Relaxed crystal structures

CuAuTa2Se5 (P3m1), relaxed in r2SCAN+rVV10:
{"group": "P3m1", "cell": {"a": 3.521, "c": 17.358}, "sites": [["Cu", "1a", 0, 0, 0], ["Au", "1b", "1/3", "2/3", 0.2016], ["Ta", "1b", "1/3", "2/3", 0.4083], ["Ta", "1b", "1/3", "2/3", 0.7698], ["Se", "1a", 0, 0, 0.6773], ["Se", "1a", 0, 0, 0.8643], ["Se", "1b", "1/3", "2/3", 0.0623], ["Se", "1c", "2/3", "1/3", 0.3139], ["Se", "1c", "2/3", "1/3", 0.5013]]}

CuAuTa2Se5 (Pm), relaxed in r2SCAN+rVV10:
{"group": "Pm", "cell": {"a": 6.031, "b": 3.524, "c": 18.814, "beta": 91.8}, "sites": [["Au", "1a", 0.667, 0, 0], ["Au", "1b", 0.1674, 0.5, 0.0004], ["Se", "1b", 0.847, 0.5, 0.0738], ["Se", "1b", 0.4862, 0.5, 0.9263], ["Se", "1a", -0.039, 0, 0.2304], ["Se", "1b", 0.457, 0.5, 0.2261], ["Ta", "1a", 0.3107, 0, 0.314], ["Ta", "1b", 0.7918, 0.5, 0.3141], ["Se", "1a", -0.0229, 0, 0.4001], ["Se", "1b", 0.4742, 0.5, 0.4026], ["Cu", "1a", -0.011, 0, 0.5228], ["Cu", "1b", 0.4874, 0.5, 0.5249], ["Se", "1a", 0.3297, 0, 0.5935], ["Se", "1b", 0.8313, 0.5, 0.5928], ["Ta", "1a", 0.0036, 0, 0.6824], ["Ta", "1b", 0.5064, 0.5, 0.6825], ["Se", "1a", 0.3471, 0, 0.7681], ["Se", "1b", 0.8482, 0.5, 0.7691]]}

CuTa2Se4 (P3m1), no spin, relaxed in r2SCAN+rVV10:
{"group": "P3m1", "cell": {"a": 3.492, "c": 13.339}, "sites": [["Se", "1a", 0, 0, 0.115], ["Ta", "1b", "1/3", "2/3", 0.236], ["Se", "1a", 0, 0, 0.3592], ["Cu", "1a", 0, 0, 0.5316], ["Se", "1b", "1/3", "2/3", 0.6299], ["Ta", "1a", 0, 0, 0.7558], ["Se", "1b", "1/3", "2/3", 0.8776]]}

CuAuTa2Se5 (Cmcm), relaxed in r2SCAN+rVV10:
{"group": "Cmcm", "cell": {"a": 3.497, "b": 15.134, "c": 15.774}, "sites": [["Ta", "8f", 0, 0.2251, 0.1065], ["Cu", "4c", 0, 0.7049, 0.25], ["Se", "8f", 0, 0.6008, 0.1311], ["Se", "8f", 0, 0.1609, 0.9487], ["Se", "4c", 0, 0.3106, 0.25], ["Au", "4b", 0, 0.5, 0]]}

CuTa2Se5 (Cmcm), no spin, relaxed in r2SCAN+rVV10:
{"group": "Cmcm", "cell": {"a": 3.523, "b": 13.111, "c": 15.628}, "sites": [["Ta", "8f", 0, 0.2171, 0.1027], ["Cu", "4c", 0, 0.6909, 0.25], ["Se", "8f", 0, 0.5791, 0.1326], ["Se", "8f", 0, 0.1474, 0.9456], ["Se", "4c", 0, 0.3165, 0.25]]}

CuTa2Se5 (P21/m), no spin, relaxed in r2SCAN+rVV10:
{"group": "P2_1/m", "cell": {"a": 6.203, "b": 3.546, "c": 16.037, "beta": 91.4}, "sites": [["Ta", "2e", 0.0235, 0.25, 0.3029], ["Ta", "2e", 0.0126, 0.75, 0.0876], ["Se", "2e", 0.7683, 0.25, 0.4214], ["Se", "2e", 0.3041, 0.75, 0.3453], ["Se", "2e", 0.7803, 0.75, 0.2256], ["Se", "2e", 0.2568, 0.25, 0.1583], ["Se", "2e", 0.7326, 0.25, 0.0353], ["Cu", "2e", 0.0275, 0.75, 0.4424]]}

CuAuTa2Se5 (P21/m), relaxed in r2SCAN+rVV10:
{"group": "P2_1/m", "cell": {"a": 6.217, "b": 3.537, "c": 70.03, "beta": 88.92}, "sites": [["Ta", "2e", -0.0161, 0.25, 0.1837], ["Ta", "2e", 0.0256, 0.75, 0.0452], ["Ta", "2e", -0.0078, 0.75, 0.1348], ["Ta", "2e", 0.017, 0.25, 0.0941], ["Se", "2e", 0.2403, 0.25, 0.2109], ["Se", "2e", 0.7696, 0.75, 0.018], ["Se", "2e", 0.7041, 0.75, 0.1935], ["Se", "2e", 0.3056, 0.25, 0.0354], ["Se", "2e", 0.2272, 0.75, 0.1661], ["Se", "2e", 0.7822, 0.25, 0.0628], ["Se", "2e", 0.7476, 0.25, 0.1507], ["Se", "2e", 0.2617, 0.75, 0.0782], ["Se", "2e", 0.2704, 0.25, 0.1225], ["Se", "2e", 0.7388, 0.75, 0.1064], ["Cu", "2e", -0.0187, 0.75, 0.2158], ["Cu", "2e", 0.0287, 0.25, 0.0132], ["Ta", "2e", 0.0323, 0.25, 0.4068], ["Ta", "2e", 0.0383, 0.75, 0.274], ["Ta", "2e", 0.0255, 0.75, 0.365], ["Ta", "2e", 0.0317, 0.25, 0.3239], ["Se", "2e", 0.3283, 0.25, 0.4332], ["Se", "2e", 0.7805, 0.75, 0.247], ["Se", "2e", 0.7955, 0.75, 0.4241], ["Se", "2e", 0.3182, 0.25, 0.2643], ["Se", "2e", 0.2953, 0.75, 0.3926], ["Se", "2e", 0.7989, 0.25, 0.292], ["Se", "2e", 0.7641, 0.25, 0.3796], ["Se", "2e", 0.2721, 0.75, 0.307], ["Se", "2e", 0.2941, 0.25, 0.3508], ["Se", "2e", 0.7605, 0.75, 0.3363], ["Cu", "2e", 0.0955, 0.75, 0.4454], ["Cu", "2e", 0.0398, 0.25, 0.2421], ["Au", "2e", 0.4003, 0.25, 0.4685], ["Au", "2e", 0.8599, 0.25, 0.465], ["Au", "2e", 0.1087, 0.75, 0.4865], ["Au", "2e", 0.6447, 0.75, 0.4904]]}

CuAuTa2Se5 (P21/m), relaxed in r2SCAN+rVV10:
{"group": "P2_1/m", "cell": {"a": 6.449, "b": 3.56, "c": 16.69, "beta": 95.73}, "sites": [["Ta", "2e", 0.0731, 0.25, 0.2627], ["Ta", "2e", 0.027, 0.75, 0.0807], ["Se", "2e", 0.3668, 0.25, 0.3922], ["Se", "2e", 0.8244, 0.75, 0.3231], ["Se", "2e", 0.3098, 0.75, 0.2085], ["Se", "2e", 0.7921, 0.25, 0.1462], ["Se", "2e", 0.2759, 0.25, 0.0311], ["Cu", "2e", 0.1362, 0.75, 0.4081], ["Au", "2e", 0.2155, 0.25, 0.5271]]}

CuAuTa2Se5 (Pm), relaxed in r2SCAN+rVV10:
{"group": "Pm", "cell": {"a": 6.257, "b": 3.548, "c": 70.07, "beta": 88.6}, "sites": [["Au", "1b", 0.5955, 0.5, 0.0305], ["Au", "1b", 0.1437, 0.5, 0.0342], ["Au", "1a", 0.8924, 0, 0.0138], ["Au", "1a", 0.3518, 0, 0.0089], ["Cu", "1a", -0.0427, 0, 0.0568], ["Se", "1b", 0.7076, 0.5, 0.0652], ["Se", "1a", 0.2492, 0, 0.0782], ["Ta", "1b", -0.0199, 0.5, 0.0905], ["Se", "1a", 0.7477, 0, 0.1083], ["Se", "1b", 0.2112, 0.5, 0.1226], ["Ta", "1a", -0.0212, 0, 0.1412], ["Se", "1b", 0.7004, 0.5, 0.1508], ["Se", "1a", 0.2352, 0, 0.168], ["Cu", "1b", -0.0224, 0.5, 0.1729], ["Cu", "1a", 0.0325, 0, 0.1993], ["Se", "1b", 0.7729, 0.5, 0.2038], ["Se", "1a", 0.3053, 0, 0.2219], ["Ta", "1b", 0.0242, 0.5, 0.2309], ["Se", "1a", 0.7908, 0, 0.249], ["Se", "1b", 0.2342, 0.5, 0.2651], ["Ta", "1a", 0.0008, 0, 0.2832], ["Se", "1b", 0.7191, 0.5, 0.292], ["Se", "1a", 0.2497, 0, 0.3106], ["Cu", "1b", -0.0102, 0.5, 0.3148], ["Cu", "1a", 0.0401, 0, 0.3413], ["Se", "1b", 0.7801, 0.5, 0.3456], ["Se", "1a", 0.3106, 0, 0.3642], ["Ta", "1b", 0.0288, 0.5, 0.3729], ["Se", "1a", 0.7955, 0, 0.391], ["Se", "1b", 0.2387, 0.5, 0.4072], ["Ta", "1a", 0.0054, 0, 0.4253], ["Se", "1b", 0.7239, 0.5, 0.4342], ["Se", "1a", 0.2556, 0, 0.4525], ["Cu", "1b", -0.0041, 0.5, 0.4569], ["Cu", "1a", 0.049, 0, 0.4833], ["Se", "1b", 0.7909, 0.5, 0.488], ["Se", "1a", 0.3231, 0, 0.5057], ["Ta", "1b", 0.0439, 0.5, 0.5151], ["Se", "1a", 0.8052, 0, 0.5331], ["Se", "1b", 0.2679, 0.5, 0.5484], ["Ta", "1a", 0.0284, 0, 0.5654], ["Se", "1b", 0.7612, 0.5, 0.5776], ["Se", "1a", 0.282, 0, 0.5923], ["Ta", "1b", 0.0172, 0.5, 0.6081], ["Se", "1a", 0.7446, 0, 0.6198], ["Se", "1b", 0.2914, 0.5, 0.6344], ["Ta", "1a", 0.019, 0, 0.6462], ["Se", "1b", 0.7543, 0.5, 0.662], ["Se", "1a", 0.2783, 0, 0.6763], ["Ta", "1b", 0.0124, 0.5, 0.6885], ["Se", "1a", 0.7726, 0, 0.7059], ["Se", "1b", 0.2494, 0.5, 0.72], ["Ta", "1a", 0.0096, 0, 0.7374], ["Se", "1b", 0.7448, 0.5, 0.7498], ["Se", "1a", 0.2676, 0, 0.7639], ["Ta", "1b", 0.0043, 0.5, 0.78], ["Se", "1a", 0.7328, 0, 0.7918], ["Se", "1b", 0.2818, 0.5, 0.806], ["Ta", "1a", 0.0105, 0, 0.818], ["Se", "1b", 0.7466, 0.5, 0.8339], ["Se", "1a", 0.2746, 0, 0.8476], ["Ta", "1b", 0.0102, 0.5, 0.8599], ["Se", "1a", 0.7776, 0, 0.8783], ["Se", "1b", 0.2555, 0.5, 0.8909], ["Ta", "1a", 0.0238, 0, 0.9092], ["Se", "1b", 0.7599, 0.5, 0.9222], ["Se", "1a", 0.303, 0, 0.9339], ["Cu", "1b", 0.0559, 0.5, 0.9432], ["Au", "1a", 0.405, 0, 0.9688], ["Au", "1a", 0.8571, 0, 0.9652], ["Au", "1b", 0.1086, 0.5, 0.9856], ["Au", "1b", 0.6487, 0.5, 0.9904]]}

CuAuTa2Se5 (P2/m), relaxed in r2SCAN+rVV10:
{"group": "P2/m", "cell": {"a": 5.989, "b": 3.484, "c": 19.854, "beta": 85.2}, "sites": [["Au", "1a", 0, 0, 0], ["Au", "1e", 0.5, 0.5, 0], ["Se", "2n", 0.1732, 0.5, 0.0811], ["Cu", "2m", 0.3201, 0, 0.1469], ["Se", "2m", 0.3938, 0, 0.2587], ["Se", "2n", 0.8978, 0.5, 0.2532], ["Ta", "2m", 1.022, 0, 0.3397], ["Ta", "2n", 0.5566, 0.5, 0.3401], ["Se", "2m", 0.3476, 0, 0.4194], ["Se", "2n", 0.8521, 0.5, 0.4252]]}

CuAuTa2Se5 (C2/m), relaxed in r2SCAN+rVV10:
{"group": "C2/m", "cell": {"a": 139.586, "b": 3.548, "c": 6.31, "beta": 87.2}, "sites": [["Cu", "4i", 0.7433, 0, -0.022], ["Se", "4i", 0.2412, 0, 0.2369], ["Se", "4i", 0.7319, 0, -0.2854], ["Ta", "4i", 0.2275, 0, -0.0037], ["Se", "4i", 0.7184, 0, 0.2336], ["Se", "4i", 0.2103, 0, -0.2019], ["Ta", "4i", 0.7012, 0, 0.0354], ["Se", "4i", 0.1967, 0, 0.3169], ["Se", "4i", 0.6876, 0, -0.2067], ["Cu", "4i", 0.1854, 0, 0.052], ["Cu", "4i", 0.6721, 0, 0.0054], ["Se", "4i", 0.1697, 0, 0.2626], ["Se", "4i", 0.6609, 0, -0.2615], ["Ta", "4i", 0.1561, 0, 0.018], ["Se", "4i", 0.6471, 0, 0.2594], ["Se", "4i", 0.1394, 0, -0.1952], ["Ta", "4i", 0.6308, 0, 0.0465], ["Se", "4i", 0.1247, 0, 0.3149], ["Se", "4i", 0.6174, 0, -0.1983], ["Ta", "4i", 0.1094, 0, 0.0691], ["Se", "4i", 0.6035, 0, 0.3426], ["Se", "4i", 0.0963, 0, -0.198], ["Ta", "4i", 0.5903, 0, 0.0754], ["Se", "4i", 0.0823, 0, 0.3422], ["Se", "4i", 0.5753, 0, -0.1763], ["Ta", "4i", 0.0692, 0, 0.0904], ["Se", "4i", 0.5601, 0, 0.3275], ["Se", "4i", 0.0535, 0, -0.1433], ["Ta", "4i", 0.5444, 0, 0.0891], ["Se", "4i", 0.0384, 0, 0.3662], ["Se", "4i", 0.5314, 0, -0.1624], ["Cu", "4i", 0.0271, 0, 0.0807], ["Au", "4i", 0.0199, 0, 0.4757], ["Au", "4i", 0.5106, 0, -0.2508], ["Au", "4i", 0.5123, 0, 0.1909], ["Au", "2a", 0, 0, 0], ["Au", "2c", 0, 0, 0.5]]}

CuAuTa2Se5 (P21/m), relaxed in r2SCAN+rVV10:
{"group": "P2_1/m", "cell": {"a": 6.069, "b": 3.543, "c": 35.525, "beta": 91.41}, "sites": [["Cu", "2e", 0.0336, 0.25, 0.436], ["Cu", "2e", 0.8977, 0.25, 0.7965], ["Au", "2e", 0.4603, 0.25, 0.4662], ["Au", "2e", 0.844, 0.25, 0.5093], ["Ta", "2e", 0.0665, 0.25, 0.2662], ["Ta", "2e", 0.5547, 0.25, 0.9089], ["Ta", "2e", 0.9128, 0.25, 0.0903], ["Ta", "2e", 0.9727, 0.25, 0.6316], ["Se", "2e", 0.2083, 0.25, 0.7573], ["Se", "2e", 0.2274, 0.25, 0.5788], ["Se", "2e", 0.3151, 0.25, 0.3897], ["Se", "2e", 0.348, 0.25, 0.2195], ["Se", "2e", 0.5844, 0.25, 0.0435], ["Se", "2e", 0.6023, 0.25, 0.138], ["Se", "2e", 0.7152, 0.25, 0.6936], ["Se", "2e", 0.8043, 0.25, 0.3308], ["Se", "2e", 0.9067, 0.25, 0.9536], ["Se", "2e", 0.9002, 0.25, 0.8644]]}

CuAuTa2Se5 (P21/m), no spin, relaxed in r2SCAN+rVV10:
{"group": "P2_1/m", "cell": {"a": 6.031, "b": 3.531, "c": 72.259, "beta": 90.86}, "sites": [["Se", "2e", 0.4223, 0.75, 0.0217], ["Se", "2e", 0.9178, 0.25, 0.0225], ["Ta", "2e", 0.1003, 0.75, 0.0449], ["Ta", "2e", 0.579, 0.25, 0.0448], ["Se", "2e", 0.4306, 0.75, 0.068], ["Se", "2e", 0.9258, 0.25, 0.0672], ["Se", "2e", 0.5966, 0.25, 0.1111], ["Se", "2e", 0.1053, 0.75, 0.1125], ["Ta", "2e", 0.9229, 0.25, 0.1342], ["Ta", "2e", 0.455, 0.75, 0.1346], ["Se", "2e", 0.6092, 0.25, 0.1577], ["Se", "2e", 0.1065, 0.75, 0.1566], ["Cu", "2e", 0.1044, 0.75, 0.1901], ["Se", "2e", 0.3527, 0.25, 0.1976], ["Se", "2e", 0.7938, 0.75, 0.2098], ["Ta", "2e", 0.0718, 0.25, 0.221], ["Se", "2e", 0.2979, 0.75, 0.2402], ["Se", "2e", 0.8233, 0.25, 0.2537], ["Ta", "2e", 0.0574, 0.75, 0.2717], ["Se", "2e", 0.3459, 0.25, 0.2811], ["Se", "2e", 0.7937, 0.75, 0.2986], ["Cu", "2e", 0.0603, 0.25, 0.3027], ["Cu", "2e", 1.005, 0.75, 0.3284], ["Se", "2e", 0.2739, 0.25, 0.3329], ["Se", "2e", 0.7245, 0.75, 0.3506], ["Ta", "2e", 1.0143, 0.25, 0.3593], ["Se", "2e", 0.2522, 0.75, 0.3774], ["Se", "2e", 0.7787, 0.25, 0.3921], ["Ta", "2e", 1.0197, 0.75, 0.4092], ["Se", "2e", 0.3032, 0.25, 0.4199], ["Se", "2e", 0.7469, 0.75, 0.435], ["Cu", "2e", 1.0075, 0.25, 0.4411], ["Au", "2e", 0.6005, 0.75, 0.4684], ["Au", "2e", 0.1364, 0.75, 0.4657], ["Au", "2e", 0.8858, 0.25, 0.4871], ["Au", "2e", 0.3592, 0.25, 0.4902]]}
